Relaxed crystal structures

FePd2Cd (I4/mmm), relaxed in r2SCAN:
{"group": "I4/mmm", "cell": {"a": 4.123, "c": 7.249}, "sites": [["Fe", "2a", 0, 0, 0], ["Pd", "4d", 0, 0.5, 0.25], ["Cd", "2b", 0, 0, 0.5]]}

LiFePd2 (Fm-3m), relaxed in r2SCAN:
{"group": "Fm-3m", "cell": {"a": 5.992}, "sites": [["Li", "4a", 0, 0, 0], ["Fe", "4b", 0.5, 0.5, 0.5], ["Pd", "8c", 0.25, 0.25, 0.25]]}

LiCoPd2 (Fm-3m), relaxed in r2SCAN:
{"group": "Fm-3m", "cell": {"a": 5.974}, "sites": [["Li", "4a", 0, 0, 0], ["Co", "4b", 0.5, 0.5, 0.5], ["Pd", "8c", 0.25, 0.25, 0.25]]}

LiFePd2 (P4/mmm), relaxed in r2SCAN:
{"group": "P4/mmm", "cell": {"a": 4.238, "c": 2.999}, "sites": [["Fe", "1a", 0, 0, 0], ["Li", "1c", 0.5, 0.5, 0], ["Pd", "2e", 0, 0.5, 0.5]]}

NaFePd2 (Fm-3m), relaxed in r2SCAN:
{"group": "Fm-3m", "cell": {"a": 6.23}, "sites": [["Na", "4a", 0, 0, 0], ["Fe", "4b", 0.5, 0.5, 0.5], ["Pd", "8c", 0.25, 0.25, 0.25]]}

LiNiPd2 (Fm-3m), relaxed in r2SCAN:
{"group": "Fm-3m", "cell": {"a": 5.935}, "sites": [["Li", "4a", 0, 0, 0], ["Ni", "4b", 0.5, 0.5, 0.5], ["Pd", "8c", 0.25, 0.25, 0.25]]}

LiVPd2 (I4/mmm), relaxed in r2SCAN:
{"group": "I4/mmm", "cell": {"a": 4.433, "c": 5.766}, "sites": [["Li", "2a", 0, 0, 0], ["V", "2b", 0, 0, 0.5], ["Pd", "4d", 0, 0.5, 0.25]]}

LiFePd2 (P4/mmm), relaxed in r2SCAN:
{"group": "P4/mmm", "cell": {"a": 3.014, "c": 5.963}, "sites": [["Fe", "1a", 0, 0, 0], ["Li", "1b", 0, 0, 0.5], ["Pd", "2h", 0.5, 0.5, 0.2496]]}
